Relaxed point defects in Bi3O4I (Pna21)

Each is one defect in a periodic cell, named by the atoms that it adds and removes. Nearby atoms may have rearranged, and its site needn't be the most stable one. Unless it was free, the lattice is the bulk crystal's, which may come from another functional.

I in place of one O atom (Bi48I17O63, charge +1), relaxed in r2SCAN+rVV10:
128
Lattice="0 8.4709 0 0 0 16.5011 19.4307 0 0" pbc="T T T"
Bi 10.431 1.222 0.026
Bi 10.441 5.451 0.026
Bi 0.568 0.905 0.053
O 18.068 5.146 0.401
O 17.963 0.927 0.515
O 8.403 1.213 0.526
O 8.411 5.457 0.525
O 0.272 3.062 0.77
O 10.065 3.321 0.785
O 0.249 7.26 0.771
O 10.061 7.552 0.774
Bi 17.238 2.878 1.086
Bi 7.612 3.529 1.094
Bi 17.272 7.04 1.053
Bi 7.605 7.745 1.066
O 1.394 5.173 2.046
O 1.343 0.935 2.092
O 11.125 1.191 2.087
O 11.142 5.428 2.082
O 6.26 0.75 2.339
O 15.978 5.555 2.325
Bi 4.071 0.878 2.406
Bi 13.751 1.245 2.408
O 15.936 1.432 2.353
O 6.29 5.015 2.371
Bi 4.091 5.123 2.419
Bi 13.767 5.468 2.399
Bi 0.892 3.02 2.913
Bi 10.63 3.347 2.948
Bi 0.892 7.231 2.914
Bi 10.623 7.581 2.937
O 18.125 2.871 3.045
O 18.129 7.051 3.026
O 8.452 3.502 3.089
O 8.438 7.72 3.056
O 13.27 3.339 3.248
O 13.27 7.566 3.242
O 3.535 3.011 3.261
O 3.536 7.274 3.268
Bi 7.08 0.706 4.318
Bi 16.762 1.426 4.327
Bi 16.767 5.646 4.325
Bi 7.087 4.943 4.354
O 4.637 0.9 4.561
O 14.331 1.228 4.565
O 4.643 5.137 4.597
O 14.347 5.455 4.554
O 6.269 2.997 4.825
O 6.276 7.241 4.839
O 15.979 7.596 4.823
O 15.987 3.355 4.895
Bi 4.234 3.001 5.317
Bi 13.93 3.357 5.332
Bi 4.239 7.246 5.324
Bi 13.936 7.589 5.317
I 0.958 0.988 5.637
I 0.936 5.242 5.618
I 10.728 1.11 5.695
I 10.74 5.349 5.701
I 5.827 0.925 7.865
I 15.471 1.176 7.903
I 5.881 5.156 7.856
I 15.463 5.428 7.908
Bi 18.628 3.297 8.094
Bi 18.66 7.54 8.111
Bi 9.053 3.029 8.203
Bi 9.057 7.259 8.204
O 1.25 3.298 8.575
O 1.249 7.532 8.726
O 19.084 1.176 8.842
O 11.073 3.031 8.752
O 19.074 5.4 8.837
O 11.074 7.269 8.764
Bi 2.089 5.534 8.885
O 9.443 0.928 8.983
Bi 2.071 1.346 8.99
O 9.456 5.162 8.991
Bi 11.863 0.739 9.28
Bi 11.856 4.969 9.287
O 3.495 2.981 10.234
O 18.014 3.287 10.193
O 3.543 6.85 10.211
O 18.003 7.519 10.186
O 8.332 3.057 10.274
O 8.325 7.285 10.271
Bi 5.685 3.026 10.53
Bi 5.71 7.207 10.499
Bi 15.385 3.325 10.629
O 13.189 3.46 10.569
Bi 15.393 7.59 10.628
O 13.198 7.725 10.566
Bi 18.562 1.173 11.025
O 1.342 1.352 10.995
O 1.396 5.261 10.964
Bi 18.484 5.403 11.006
Bi 8.843 0.9 11.115
Bi 8.841 5.127 11.13
O 11.032 0.76 11.268
O 11.026 4.987 11.279
O 6.199 0.931 11.383
O 6.141 5.18 11.415
O 15.94 1.202 11.464
O 16.017 5.424 11.465
Bi 2.314 3.322 11.975
Bi 2.604 6.958 12.115
Bi 12.401 7.774 12.547
Bi 12.408 3.537 12.556
O 4.871 7.378 12.606
O 5.051 3.005 12.674
O 14.845 3.334 12.786
O 14.85 7.567 12.785
O 13.222 1.236 13.035
O 3.349 5.133 12.962
O 13.242 5.479 12.993
Bi 5.659 0.93 13.455
Bi 5.419 5.095 13.472
Bi 15.27 5.467 13.543
Bi 15.256 1.228 13.552
I 18.555 3.239 13.769
I 18.571 7.435 13.781
I 8.556 3.117 13.921
I 8.483 7.372 13.905
I 2.707 1.076 14.013
I 13.718 3.33 16.117
I 13.72 7.562 16.12
I 4.435 3.174 16.276
I 4.293 7.151 16.254
Bi 0.69 5.141 16.489

I in place of one O atom (Bi48I17O63, charge +2, atomic moments summing to 0.8 μB), loosely relaxed in r2SCAN+rVV10:
128
Lattice="0 8.4709 0 0 0 16.5011 19.4307 0 0" pbc="T T T"
Bi 10.417 1.257 0.023
Bi 10.438 5.489 0.019
Bi 0.47 0.891 0.054
O 17.999 5.142 0.413
O 17.878 0.92 0.54
O 8.367 1.281 0.547
O 8.379 5.469 0.506
O 0.21 3.052 0.78
O 10.038 3.359 0.776
O 0.183 7.247 0.785
O 10.008 7.589 0.76
Bi 7.585 7.771 1.046
Bi 17.173 2.877 1.124
Bi 7.646 3.537 1.088
Bi 17.209 7.031 1.09
O 1.363 5.16 2.046
O 1.299 0.918 2.083
O 11.092 1.225 2.08
O 11.109 5.464 2.073
O 6.22 0.701 2.324
O 6.266 4.948 2.348
Bi 4.029 0.808 2.376
O 15.899 1.427 2.398
Bi 4.055 5.077 2.387
Bi 13.745 5.479 2.449
O 15.947 5.54 2.37
Bi 13.725 1.247 2.459
Bi 0.846 2.999 2.914
Bi 0.844 7.212 2.92
Bi 10.597 7.6 2.938
Bi 10.637 3.362 2.951
O 8.405 7.709 3.037
O 18.087 2.867 3.068
O 8.433 3.46 3.071
O 18.092 7.041 3.05
O 3.52 2.943 3.19
O 3.527 7.19 3.212
O 13.224 3.348 3.294
O 13.236 7.575 3.29
Bi 7.042 0.655 4.309
Bi 7.037 4.894 4.344
Bi 16.733 1.429 4.372
Bi 16.74 5.645 4.373
O 4.577 0.834 4.515
O 4.595 5.082 4.539
O 14.305 1.237 4.615
O 14.322 5.463 4.602
O 6.223 2.942 4.787
O 6.233 7.185 4.801
O 15.948 7.603 4.845
O 15.953 3.363 4.917
Bi 4.183 2.937 5.266
Bi 4.196 7.185 5.291
Bi 13.903 3.366 5.379
Bi 13.913 7.596 5.365
I 0.94 0.971 5.649
I 0.917 5.22 5.635
I 10.684 1.135 5.654
I 10.703 5.374 5.66
I 5.795 0.922 7.798
I 5.871 5.162 7.79
I 15.487 1.189 7.935
I 15.476 5.44 7.934
Bi 18.633 3.305 8.136
Bi 9.098 3.049 8.177
Bi 9.101 7.275 8.181
Bi 18.674 7.545 8.157
O 1.254 3.304 8.606
O 11.119 3.047 8.718
O 11.117 7.284 8.741
O 1.268 7.533 8.75
O 19.113 1.183 8.891
O 19.095 5.405 8.885
Bi 2.1 5.528 8.907
O 9.475 0.946 8.957
Bi 2.074 1.347 9.006
O 9.49 5.18 8.97
Bi 11.915 0.744 9.279
Bi 11.905 4.972 9.288
O 3.511 3.036 10.182
O 8.363 3.077 10.245
O 18.038 3.292 10.241
O 3.567 6.86 10.209
O 8.346 7.302 10.243
O 18.031 7.529 10.238
Bi 5.701 3.057 10.438
Bi 5.741 7.233 10.414
O 13.218 3.468 10.576
O 13.231 7.74 10.573
Bi 15.419 3.332 10.661
Bi 15.429 7.602 10.659
O 1.41 1.345 11.047
O 1.452 5.298 11.018
Bi 8.878 0.922 11.078
Bi 18.611 1.186 11.079
Bi 8.874 5.141 11.098
Bi 18.517 5.412 11.056
O 11.062 0.771 11.252
O 6.238 0.957 11.288
O 11.051 4.99 11.266
O 6.163 5.198 11.332
O 15.979 1.212 11.504
O 16.055 5.433 11.506
Bi 2.423 3.344 11.988
Bi 2.653 7.006 12.112
Bi 12.422 7.784 12.548
O 5.019 3.02 12.589
Bi 12.427 3.544 12.559
O 4.933 7.408 12.557
O 14.856 3.344 12.816
O 14.865 7.577 12.813
O 13.237 1.247 13.042
O 3.396 5.188 12.963
O 13.257 5.49 12.995
Bi 5.748 0.946 13.36
Bi 5.486 5.138 13.392
Bi 15.264 1.237 13.58
Bi 15.276 5.476 13.57
I 18.581 3.245 13.792
I 18.632 7.442 13.805
I 8.546 3.128 13.897
I 8.478 7.392 13.894
I 2.789 1.154 14.185
I 4.797 2.958 16.179
I 13.645 3.333 16.155
I 4.386 6.992 16.184
I 13.646 7.565 16.154
Bi 0.614 5.135 16.494

I in place of one Bi atom (Bi47I17O64, charge +2), loosely relaxed in r2SCAN+rVV10:
128
Lattice="0 8.4709 0 0 0 16.5011 19.4307 0 0" pbc="T T T"
Bi 0.702 0.913 0.003
Bi 0.705 5.144 -0.002
O 18.091 0.914 0.473
O 8.377 1.191 0.482
O 18.094 5.15 0.472
O 8.379 5.43 0.467
O 10.01 3.302 0.726
O 10.014 7.536 0.734
O 0.306 3.048 0.765
O 0.312 7.281 0.762
Bi 17.297 2.842 1.021
Bi 7.581 3.492 0.989
Bi 17.298 7.076 1.015
Bi 7.579 7.723 1
O 11.096 1.177 2.041
O 11.097 5.414 2.044
O 1.391 0.94 2.077
O 1.393 5.173 2.072
O 6.23 0.715 2.267
Bi 4.038 0.868 2.334
O 15.944 1.401 2.297
O 6.231 4.96 2.259
Bi 4.041 5.097 2.332
O 15.943 5.637 2.289
Bi 13.753 1.252 2.376
Bi 13.753 5.487 2.376
Bi 0.879 3.016 2.915
Bi 10.589 3.328 2.894
Bi 0.88 7.246 2.913
Bi 10.592 7.565 2.898
O 18.124 2.849 3.004
O 8.394 3.459 2.98
O 18.123 7.085 2.997
O 8.394 7.687 2.987
O 3.543 3.007 3.169
O 13.239 3.341 3.219
O 3.54 7.24 3.166
O 13.237 7.576 3.219
Bi 7.047 0.677 4.25
Bi 7.049 4.912 4.243
Bi 16.756 1.431 4.285
Bi 16.759 5.666 4.278
O 4.596 0.884 4.491
O 14.323 1.232 4.532
O 4.598 5.12 4.487
O 14.319 5.468 4.53
O 6.252 2.983 4.804
O 15.964 3.368 4.809
O 6.25 7.222 4.823
O 15.964 7.602 4.808
Bi 4.204 2.989 5.249
Bi 4.198 7.222 5.244
Bi 13.923 3.365 5.289
Bi 13.924 7.599 5.289
I 0.964 1.035 5.747
I 10.651 1.098 5.673
I 0.901 5.28 5.688
I 10.639 5.327 5.668
I 5.681 0.893 7.922
I 15.548 1.24 7.89
I 5.761 5.089 7.908
I 15.518 5.475 7.895
Bi 9.06 3.005 8.184
Bi 18.691 3.38 8.231
Bi 9.051 7.239 8.191
Bi 18.663 7.612 8.271
O 1.321 3.366 8.684
O 11.069 7.25 8.738
O 11.058 3.009 8.789
O 1.279 7.616 8.798
O 9.422 0.907 8.975
O 9.432 5.137 8.983
O 19.089 5.469 8.99
O 19.171 1.244 9.08
Bi 2.08 5.641 9.147
Bi 1.998 1.381 9.151
Bi 11.884 0.708 9.256
Bi 11.869 4.958 9.263
O 8.249 3.039 10.259
O 18.008 3.33 10.322
O 8.346 7.256 10.281
O 18.008 7.596 10.346
Bi 5.906 3.003 10.516
O 3.491 6.992 10.471
O 13.212 7.728 10.547
O 3.507 2.958 10.58
Bi 15.4 3.409 10.633
O 13.202 3.521 10.559
Bi 5.673 7.173 10.576
Bi 15.42 7.616 10.637
Bi 8.871 0.845 11.122
Bi 8.869 5.15 11.129
O 11.05 0.743 11.235
O 11.044 5.023 11.248
Bi 18.51 5.488 11.168
O 1.293 5.578 11.161
Bi 18.463 1.306 11.251
O 1.447 1.701 11.319
O 6.233 0.877 11.449
O 16.095 1.256 11.514
O 6.191 5.076 11.469
O 15.926 5.489 11.471
I 2.921 2.648 12.302
Bi 2.59 6.875 12.413
Bi 12.418 3.564 12.549
Bi 12.429 7.8 12.539
O 3.472 0.91 12.728
O 4.936 2.936 12.73
O 5.043 7.216 12.734
O 14.838 3.378 12.79
O 14.85 7.626 12.789
O 3.415 4.984 12.887
O 13.249 1.286 12.96
O 13.217 5.515 13.017
Bi 5.589 0.784 13.502
Bi 5.435 5.098 13.529
Bi 15.255 1.284 13.575
Bi 15.238 5.515 13.568
I 8.414 3.052 13.883
I 18.497 3.265 13.886
I 8.556 7.334 13.895
I 18.54 7.492 13.889
I 3.94 2.989 16.023
I 3.945 7.254 16.001
I 13.668 3.337 16.098
I 13.677 7.571 16.105
Bi 10.41 1.198 16.485
Bi 10.416 5.438 16.486

I in place of one Bi atom (Bi47I17O64, charge -4), relaxed in r2SCAN+rVV10:
128
Lattice="0 8.4709 0 0 0 16.5011 19.4307 0 0" pbc="T T T"
Bi 10.549 1.259 0.024
Bi 10.558 5.502 0.017
O 18.232 0.846 0.494
O 8.541 1.255 0.604
O 18.272 5.035 0.565
O 8.545 5.514 0.581
O 0.456 2.947 0.71
O 0.404 7.156 0.745
O 10.196 3.366 0.804
O 10.192 7.598 0.801
Bi 17.432 2.791 0.958
Bi 17.488 7.016 0.953
Bi 7.731 3.569 1.072
Bi 7.707 7.788 1.051
O 1.59 5.078 1.996
O 1.543 0.856 2.079
O 11.246 1.234 2.109
O 11.251 5.478 2.106
O 6.359 0.75 2.315
Bi 13.85 1.248 2.338
O 16.047 1.372 2.277
O 6.397 5.044 2.333
Bi 13.862 5.489 2.334
O 16.06 5.624 2.268
Bi 4.144 0.887 2.368
Bi 4.173 5.126 2.372
Bi 1.02 2.944 2.886
Bi 1.024 7.18 2.883
O 18.239 2.815 2.975
Bi 10.736 3.386 2.957
O 18.233 7.081 2.986
Bi 10.72 7.614 2.952
O 8.522 7.722 3.041
O 8.548 3.521 3.081
O 3.602 3.054 3.239
O 13.36 3.349 3.169
O 3.614 7.278 3.237
O 13.342 7.578 3.172
Bi 16.871 1.434 4.243
Bi 16.857 5.685 4.249
Bi 7.133 0.737 4.309
Bi 7.152 4.981 4.33
O 4.727 0.921 4.539
O 14.391 1.234 4.488
O 4.728 5.157 4.545
O 14.421 5.471 4.485
O 6.333 3.023 4.744
O 16.061 3.355 4.791
O 6.335 7.26 4.776
O 16.05 7.61 4.784
Bi 4.308 3.024 5.304
Bi 14.013 3.364 5.27
Bi 4.303 7.262 5.311
Bi 14.003 7.603 5.269
I 1.063 0.89 5.611
I 1.048 5.123 5.596
I 10.752 1.194 5.71
I 10.77 5.433 5.707
I 5.883 1.043 7.712
I 5.861 5.309 7.703
I 15.09 1.203 7.806
I 15.3 5.423 7.801
Bi 18.538 3.083 8.182
Bi 8.881 3.185 8.325
Bi 8.856 7.434 8.318
Bi 18.877 7.351 8.268
O 1.126 2.946 8.676
O 10.924 3.184 8.744
O 10.908 7.416 8.738
O 18.496 0.999 8.905
O 18.955 5.169 8.947
O 1.378 7.398 8.974
O 9.269 1.089 9.078
O 9.272 5.334 9.068
Bi 2.202 4.983 9.219
Bi 11.695 0.867 9.309
Bi 11.714 5.121 9.296
Bi 2.379 1.265 9.476
O 3.386 3.212 10.001
O 17.813 3.165 10.251
O 18 7.311 10.306
O 8.29 3.235 10.398
O 8.192 7.463 10.376
Bi 5.529 3.305 10.485
O 13.035 3.564 10.483
O 3.616 6.23 10.532
O 13.088 7.732 10.471
Bi 15.233 3.312 10.57
Bi 5.485 7.434 10.604
Bi 15.266 7.546 10.581
Bi 18.415 1.035 11.059
O 1.062 1.051 11.054
O 1.217 5.175 11.126
Bi 18.468 5.222 11.072
Bi 8.665 5.328 11.245
O 3.743 0.38 11.333
O 10.932 0.79 11.285
Bi 8.606 1.079 11.268
O 10.947 5.131 11.281
O 6.246 5.321 11.336
O 15.618 1.177 11.391
O 6.283 1.258 11.351
O 15.713 5.385 11.408
Bi 2.269 6.972 12.012
O 4.975 3.319 12.53
Bi 12.23 3.564 12.482
Bi 12.212 7.766 12.46
O 14.592 3.299 12.714
O 5.582 7.439 12.731
O 14.704 7.523 12.715
Bi 4.828 1.154 13.064
O 12.978 1.187 13.155
O 13.012 5.44 13.166
Bi 5.327 5.356 13.448
O 3.295 5.793 13.414
Bi 15.055 1.199 13.495
Bi 15.099 5.424 13.502
I 1.925 2.34 13.749
I 17.75 3.245 14.025
I 18.4 7.334 13.992
I 8.798 3.29 14.055
I 8.983 7.529 14.069
I 13.771 3.321 16.127
I 13.776 7.556 16.127
I 4.121 7.394 16.239
I 4.545 3.124 16.312
Bi 0.854 0.815 16.447
Bi 0.852 5.03 16.438

I in place of one Bi atom (Bi47I17O64, charge +1, atomic moments summing to 0.7 μB), loosely relaxed in r2SCAN+rVV10:
128
Lattice="0 8.4709 0 0 0 16.5011 19.4307 0 0" pbc="T T T"
O 18.093 0.912 0.478
O 8.381 1.197 0.481
O 18.096 5.146 0.478
O 8.38 5.434 0.471
O 10.013 3.305 0.716
O 10.012 7.54 0.719
O 0.305 3.045 0.758
O 0.306 7.28 0.755
Bi 17.301 2.841 1.017
Bi 7.582 3.493 0.985
Bi 17.303 7.076 1.015
Bi 7.582 7.728 0.989
O 11.103 1.18 2.027
O 11.102 5.417 2.028
O 1.395 0.936 2.065
O 1.396 5.169 2.065
O 6.232 0.72 2.264
Bi 4.038 0.87 2.344
O 15.944 1.401 2.297
O 6.234 4.962 2.261
Bi 4.04 5.093 2.344
O 15.943 5.636 2.293
Bi 13.752 1.252 2.383
Bi 13.752 5.487 2.383
Bi 0.883 3.01 2.91
Bi 10.594 3.332 2.879
Bi 0.885 7.246 2.907
Bi 10.594 7.568 2.881
O 18.124 2.85 3
O 8.399 3.459 2.974
O 18.125 7.086 2.998
O 8.397 7.689 2.974
O 3.537 3.007 3.19
O 13.242 3.341 3.23
O 3.537 7.241 3.181
O 13.241 7.576 3.23
Bi 7.048 0.679 4.246
Bi 7.051 4.915 4.244
Bi 16.759 1.431 4.285
Bi 16.761 5.667 4.281
O 4.607 0.884 4.501
O 14.328 1.232 4.538
O 4.606 5.117 4.499
O 14.325 5.468 4.536
O 6.253 2.981 4.786
O 15.967 3.368 4.808
O 6.252 7.217 4.792
O 15.967 7.602 4.809
Bi 4.212 2.985 5.267
Bi 13.927 3.366 5.301
Bi 4.208 7.221 5.256
Bi 13.927 7.6 5.301
I 10.665 1.104 5.645
I 10.661 5.333 5.639
I 0.943 1.025 5.696
I 0.917 5.26 5.678
I 5.757 0.91 7.895
I 15.531 1.227 7.885
I 5.787 5.125 7.884
I 15.504 5.458 7.886
Bi 9.057 3.013 8.197
Bi 18.711 3.346 8.241
Bi 9.046 7.251 8.195
Bi 18.682 7.594 8.259
O 1.329 3.339 8.733
O 11.074 7.259 8.722
O 11.075 3.021 8.751
O 1.297 7.592 8.758
O 9.443 0.913 8.976
O 9.445 5.15 8.978
O 19.096 5.447 8.985
O 19.162 1.214 9.067
Bi 2.048 1.373 9.237
Bi 2.093 5.636 9.173
Bi 11.875 0.718 9.256
Bi 11.866 4.967 9.262
O 8.311 3.041 10.267
O 18.012 3.317 10.318
O 8.335 7.271 10.272
O 18.012 7.569 10.331
O 3.569 2.81 10.545
O 3.494 6.992 10.472
Bi 5.818 2.979 10.559
Bi 15.392 3.39 10.642
O 13.195 3.511 10.563
Bi 5.68 7.187 10.58
Bi 15.406 7.611 10.642
O 13.203 7.72 10.552
Bi 8.859 0.869 11.131
Bi 8.855 5.14 11.129
O 11.051 0.753 11.237
Bi 18.497 1.282 11.227
O 11.039 5.018 11.248
Bi 18.52 5.48 11.158
O 1.285 5.649 11.169
O 1.347 1.544 11.323
O 6.25 0.891 11.46
O 15.993 1.247 11.506
O 6.179 5.117 11.464
O 15.911 5.479 11.484
I 2.798 2.785 12.362
Bi 2.612 6.956 12.422
Bi 12.395 3.561 12.547
Bi 12.4 7.795 12.537
O 3.493 0.908 12.574
O 4.964 3.008 12.717
O 5.027 7.216 12.739
O 14.822 3.371 12.799
O 14.828 7.61 12.797
O 13.211 1.273 13.007
O 3.396 5.007 12.959
O 13.191 5.505 13.047
Bi 5.459 0.836 13.468
Bi 5.448 5.105 13.529
Bi 15.231 1.269 13.571
Bi 15.222 5.505 13.569
I 8.544 3.096 13.89
I 18.54 3.255 13.89
I 8.615 7.353 13.892
I 18.509 7.476 13.903
I 3.905 7.274 16.026
I 3.992 3.007 16.094
I 13.671 3.336 16.121
I 13.67 7.567 16.118
Bi 0.703 0.912 16.492
Bi 10.41 1.202 16.467
Bi 0.707 5.142 16.493
Bi 10.412 5.439 16.467

I in place of one Bi atom (Bi47I17O64, charge -1, atomic moments summing to 0.8 μB), loosely relaxed in r2SCAN+rVV10:
128
Lattice="0 8.4709 0 0 0 16.5011 19.4307 0 0" pbc="T T T"
O 18.092 5.164 0.447
O 8.272 1.169 0.527
O 8.324 5.413 0.451
O 18.174 0.909 0.563
O 0.318 3.049 0.711
O 0.34 7.301 0.713
O 9.925 7.51 0.73
O 9.944 3.293 0.756
Bi 17.331 2.855 0.967
Bi 17.305 7.096 0.977
Bi 7.531 7.647 1.003
Bi 7.509 3.529 1.106
O 1.658 0.984 1.932
O 11.043 5.41 2.049
I 4.076 0.883 2.05
O 11.019 1.156 2.052
O 1.371 5.193 2.051
O 15.905 1.404 2.22
O 15.902 5.647 2.218
O 6.067 0.675 2.281
Bi 13.716 1.246 2.343
Bi 13.712 5.492 2.345
O 6.268 5.047 2.364
Bi 3.998 5.17 2.551
Bi 0.938 3.042 2.897
Bi 10.554 3.316 2.908
O 18.115 7.065 2.948
Bi 0.926 7.273 2.886
Bi 10.494 7.559 2.899
O 18.069 2.908 2.958
O 8.389 3.454 3.042
O 8.309 7.67 2.975
O 13.231 3.332 3.189
O 13.207 7.57 3.194
O 3.173 3.381 3.528
O 3.299 7.07 3.486
Bi 16.756 1.454 4.196
Bi 16.757 5.667 4.199
Bi 6.863 0.783 4.348
Bi 6.996 5.007 4.375
O 14.31 1.226 4.488
O 14.301 5.459 4.49
O 6.179 3.011 4.738
O 4.737 5.164 4.675
O 4.685 0.894 4.84
O 15.952 3.358 4.786
O 15.959 7.594 4.751
O 6.23 7.25 4.872
Bi 13.913 3.358 5.259
Bi 13.924 7.594 5.255
Bi 4.168 2.997 5.384
Bi 4.193 7.282 5.431
I 0.893 1.051 5.627
I 0.753 5.299 5.618
I 10.635 1.092 5.661
I 10.702 5.339 5.667
I 15.505 1.211 7.857
I 5.884 5.119 7.923
I 15.516 5.448 7.853
I 5.977 0.901 7.962
Bi 9.066 3.012 8.228
Bi 18.736 3.339 8.186
Bi 9.064 7.248 8.224
Bi 18.731 7.572 8.186
O 11.1 3.022 8.737
O 1.35 3.341 8.677
O 11.098 7.255 8.736
O 1.345 7.573 8.676
O 9.485 0.911 8.999
O 19.148 1.202 8.951
O 9.473 5.147 8.999
O 19.135 5.439 8.953
Bi 2.152 1.407 9.192
Bi 2.153 5.65 9.2
Bi 11.879 0.729 9.258
Bi 11.883 4.966 9.255
O 8.374 3.034 10.303
O 18.053 3.313 10.268
O 8.374 7.27 10.299
O 18.049 7.55 10.268
O 3.531 2.814 10.476
O 13.223 3.481 10.537
O 3.522 7.082 10.46
O 13.22 7.714 10.539
Bi 5.735 2.953 10.614
Bi 15.415 3.366 10.612
Bi 5.728 7.192 10.593
Bi 15.413 7.602 10.611
Bi 18.573 1.232 11.104
Bi 18.565 5.468 11.105
O 11.07 0.766 11.249
Bi 8.868 0.883 11.15
O 1.334 1.383 11.171
O 11.075 5.004 11.245
Bi 8.87 5.122 11.152
O 1.322 5.616 11.171
O 6.246 0.864 11.474
O 15.927 1.228 11.456
O 6.275 5.106 11.45
O 15.922 5.465 11.455
Bi 2.711 2.794 12.462
Bi 12.411 3.549 12.522
Bi 2.714 7.022 12.467
Bi 12.413 7.783 12.525
O 5.127 7.212 12.729
O 5.131 2.958 12.761
O 14.851 3.356 12.772
O 3.537 5.05 12.812
O 14.85 7.591 12.773
O 3.488 0.841 12.967
O 13.218 1.255 13.017
O 13.217 5.489 13.024
Bi 5.508 0.833 13.53
Bi 15.249 1.252 13.531
Bi 5.517 5.083 13.503
Bi 15.25 5.486 13.534
I 8.764 3.12 13.905
I 18.51 3.236 13.864
I 8.765 7.35 13.896
I 18.515 7.484 13.878
I 3.781 6.994 15.759
I 3.91 3.024 16.009
I 13.599 3.325 16.085
I 13.615 7.564 16.084
Bi 0.75 0.919 16.438
Bi 10.299 1.192 16.492
Bi 0.707 5.159 16.465
Bi 10.373 5.407 16.481

I in place of one Bi atom (Bi47I17O64, charge -3, atomic moments summing to 0.8 μB), loosely relaxed in r2SCAN+rVV10:
128
Lattice="0 8.4709 0 0 0 16.5011 19.4307 0 0" pbc="T T T"
O 8.497 1.254 0.533
O 8.498 5.498 0.525
O 18.183 0.865 0.575
O 18.212 5.091 0.612
O 10.124 3.355 0.745
O 10.135 7.59 0.748
O 0.388 2.991 0.755
O 0.377 7.217 0.786
Bi 17.389 2.821 1.025
Bi 7.676 3.553 0.979
Bi 17.406 7.047 1.032
Bi 7.662 7.788 0.978
O 1.472 0.883 2.088
O 11.193 1.228 2.063
O 1.499 5.12 2.055
O 11.197 5.464 2.062
O 6.307 0.765 2.241
O 6.318 5.015 2.243
Bi 4.095 0.89 2.326
O 16.007 1.38 2.317
Bi 4.104 5.133 2.331
O 16.013 5.63 2.313
Bi 13.809 1.252 2.361
Bi 13.811 5.489 2.361
Bi 0.971 2.972 2.928
Bi 10.665 3.371 2.901
Bi 0.97 7.212 2.943
Bi 10.662 7.605 2.901
O 18.196 2.832 3.035
O 8.47 3.487 2.978
O 18.184 7.091 3.043
O 8.465 7.722 2.969
O 3.561 3.058 3.201
O 13.292 3.346 3.194
O 3.559 7.284 3.206
O 13.285 7.578 3.193
Bi 7.098 0.742 4.235
Bi 7.102 4.977 4.239
Bi 16.814 1.434 4.293
Bi 16.801 5.68 4.303
O 4.692 0.923 4.492
O 14.342 1.235 4.516
O 4.692 5.161 4.492
O 14.361 5.471 4.516
O 6.306 3.025 4.712
O 6.306 7.262 4.712
O 16 3.362 4.808
O 15.99 7.611 4.805
Bi 4.282 3.023 5.268
Bi 13.953 3.364 5.29
Bi 4.284 7.266 5.273
Bi 13.945 7.606 5.289
I 1.061 0.921 5.683
I 10.68 1.18 5.662
I 1.016 5.151 5.66
I 10.682 5.415 5.659
I 5.85 1.02 7.687
I 5.873 5.296 7.665
I 15.207 1.19 7.803
I 15.355 5.413 7.814
Bi 18.576 3.117 8.276
Bi 8.938 3.165 8.281
Bi 8.918 7.414 8.272
Bi 18.934 7.401 8.405
O 10.984 3.163 8.693
O 10.971 7.397 8.701
O 1.164 2.995 8.762
O 9.327 1.068 9.036
O 18.966 5.205 9.037
O 9.335 5.313 9.028
O 18.634 1.047 9.065
O 1.387 7.465 9.244
Bi 11.764 0.851 9.261
Bi 2.252 4.973 9.257
Bi 11.766 5.1 9.254
Bi 2.407 1.301 9.596
O 3.446 3.236 10.03
O 8.25 7.439 10.333
O 8.346 3.213 10.358
O 17.85 3.19 10.36
O 18.004 7.353 10.412
Bi 5.615 3.284 10.462
O 13.083 3.553 10.469
O 13.146 7.749 10.453
Bi 15.278 3.321 10.574
O 3.693 6.175 10.567
Bi 5.55 7.383 10.556
Bi 15.33 7.541 10.577
O 11.004 0.805 11.239
Bi 8.691 1.056 11.223
Bi 18.402 1.094 11.195
O 1.277 5.144 11.184
O 11.006 5.119 11.243
Bi 8.736 5.31 11.206
Bi 18.51 5.252 11.161
O 3.816 0.372 11.321
O 6.367 1.202 11.327
O 1.123 1.302 11.28
O 6.312 5.284 11.304
O 15.742 1.173 11.414
O 15.763 5.383 11.42
Bi 2.368 6.891 12.062
Bi 12.257 7.77 12.428
O 5.097 3.267 12.52
Bi 12.265 3.557 12.46
O 14.639 3.294 12.716
O 5.627 7.384 12.689
O 14.746 7.527 12.715
Bi 4.98 1.082 13.025
O 13.025 1.188 13.125
O 13.046 5.441 13.142
Bi 5.425 5.295 13.425
O 3.378 5.649 13.411
Bi 15.088 1.197 13.507
I 1.97 2.247 13.481
Bi 15.117 5.429 13.509
I 8.82 3.267 14.002
I 8.992 7.514 14.017
I 17.849 3.24 14.087
I 18.461 7.368 14.056
I 13.745 3.319 16.131
I 13.754 7.555 16.129
I 4.182 3.108 16.168
I 4.064 7.397 16.186
Bi 0.774 0.842 16.498
Bi 10.513 1.249 16.474
Bi 0.784 5.09 16.495
Bi 10.517 5.492 16.472
